Relaxed structures: RuAl(110) on YF3(010) (β-YF3 structure)

The metal film is strained to fit the substrate, and the learned potential PET-MAD placed it. DFT then relaxed the substrate's upper half and the film's two nearest planes, with the rest of the film rigid.

The substrate's slab alone (72 F and 24 Y atoms), relaxed in r2SCAN+rVV10:
96
Lattice="4.3468 6.3644 0 -8.6937 6.3644 0 0 0 32.1034" pbc="T T F"
F -0.607 1.011 5.5
F -1.57 4.194 5.5
F 2.777 4.194 5.5
F -4.954 7.376 5.5
F -0.607 7.376 5.5
F -1.57 10.558 5.5
F -3.895 3.318 6.714
F 0.452 3.318 6.714
F -6.976 6.5 6.714
F -2.629 6.5 6.714
F 1.718 6.5 6.714
F -3.895 9.683 6.714
Y -1.827 2.38 6.757
Y -4.697 5.563 6.757
Y -0.35 5.563 6.757
Y -6.174 8.745 6.757
Y -1.827 8.745 6.757
Y -4.697 11.927 6.757
F -0.559 1.054 8.074
F -1.617 4.236 8.074
F 2.73 4.236 8.074
F -4.906 7.418 8.074
F -0.559 7.418 8.074
F -1.617 10.6 8.074
F -2.703 2.139 8.891
F -3.82 5.321 8.892
F 0.527 5.321 8.892
F -7.05 8.503 8.891
F -2.703 8.503 8.891
F -3.82 11.685 8.892
Y 0.281 0.831 10.19
F -0.378 3.042 10.198
Y -2.457 4.013 10.191
Y 1.89 4.013 10.191
F -6.144 6.225 10.197
F -1.797 6.225 10.197
F 2.55 6.225 10.197
Y -4.066 7.196 10.19
Y 0.281 7.196 10.19
F -4.725 9.407 10.198
F -0.378 9.407 10.198
Y -2.457 10.378 10.191
F -2.687 2.126 11.468
F -3.833 5.308 11.468
F 0.514 5.308 11.468
F -7.034 8.49 11.468
F -2.687 8.49 11.468
F -3.833 11.672 11.468
F -0.514 1.056 12.332
F -1.66 4.239 12.332
F 2.687 4.238 12.332
F -4.861 7.421 12.332
F -0.514 7.421 12.332
F -1.66 10.603 12.332
Y -1.892 2.349 13.607
F -3.97 3.32 13.6
F 0.376 3.32 13.6
Y -4.63 5.531 13.607
Y -0.283 5.531 13.607
F -6.898 6.502 13.6
F -2.551 6.502 13.6
F 1.796 6.502 13.6
Y -6.239 8.713 13.607
Y -1.892 8.713 13.607
F -3.971 9.684 13.6
Y -4.63 11.895 13.607
F -0.529 1.04 14.906
F -1.647 4.222 14.906
F 2.7 4.222 14.906
F -4.876 7.404 14.906
F -0.53 7.404 14.906
F -1.647 10.586 14.906
F -2.733 2.123 15.72
F -3.791 5.306 15.72
F 0.556 5.306 15.72
F -7.08 8.488 15.72
F -2.733 8.488 15.72
F -3.791 11.67 15.72
Y 0.347 0.795 17.037
Y -2.524 3.978 17.036
Y 1.823 3.978 17.036
Y -4 7.16 17.037
Y 0.347 7.16 17.037
Y -2.524 10.342 17.036
F -0.456 3.04 17.08
F -6.068 6.222 17.08
F -1.721 6.222 17.08
F 2.625 6.222 17.08
F -4.803 9.405 17.08
F -0.456 9.405 17.08
F -2.781 2.165 18.293
F -3.743 5.347 18.293
F 0.603 5.347 18.293
F -7.128 8.529 18.293
F -2.781 8.529 18.293
F -3.743 11.711 18.293

The strained film alone (24 Al and 24 Ru atoms), relaxed in r2SCAN+rVV10:
48
Lattice="4.3468 6.3644 0 -8.6937 6.3644 0 0 0 32.1034" pbc="T T F"
Ru -1.502 2.5 20.55
Ru 1.396 3.561 20.55
Al -3.676 4.092 20.562
Al -0.778 5.153 20.562
Ru -5.849 5.683 20.55
Al 2.12 6.214 20.562
Ru -2.951 6.744 20.55
Al -8.023 7.274 20.562
Ru -0.053 7.804 20.55
Al -5.125 8.335 20.562
Al -2.227 9.396 20.562
Ru -4.4 10.986 20.55
Al -0.053 3.029 22.558
Ru -2.226 4.62 22.564
Ru 0.672 5.681 22.564
Al -4.4 6.211 22.558
Ru 3.569 6.742 22.564
Al -1.502 7.272 22.558
Ru -6.573 7.802 22.564
Al 1.396 8.333 22.558
Ru -3.675 8.863 22.564
Ru -0.777 9.924 22.564
Al -5.849 10.454 22.558
Al -2.951 11.515 22.558
Ru -1.502 2.499 24.584
Ru 1.396 3.56 24.584
Al -3.676 4.09 24.584
Al -0.778 5.151 24.584
Ru -5.849 5.681 24.584
Al 2.12 6.212 24.584
Ru -2.951 6.742 24.584
Al -8.022 7.273 24.584
Ru -0.053 7.803 24.584
Al -5.125 8.333 24.584
Al -2.227 9.394 24.584
Ru -4.4 10.985 24.584
Al -0.053 3.03 26.689
Ru -2.227 4.621 26.689
Ru 0.671 5.681 26.689
Al -4.4 6.212 26.689
Ru 3.569 6.742 26.689
Al -1.502 7.272 26.689
Ru -6.573 7.803 26.689
Al 1.396 8.333 26.689
Ru -3.676 8.864 26.689
Ru -0.778 9.924 26.689
Al -5.849 10.455 26.689
Al -2.951 11.515 26.689
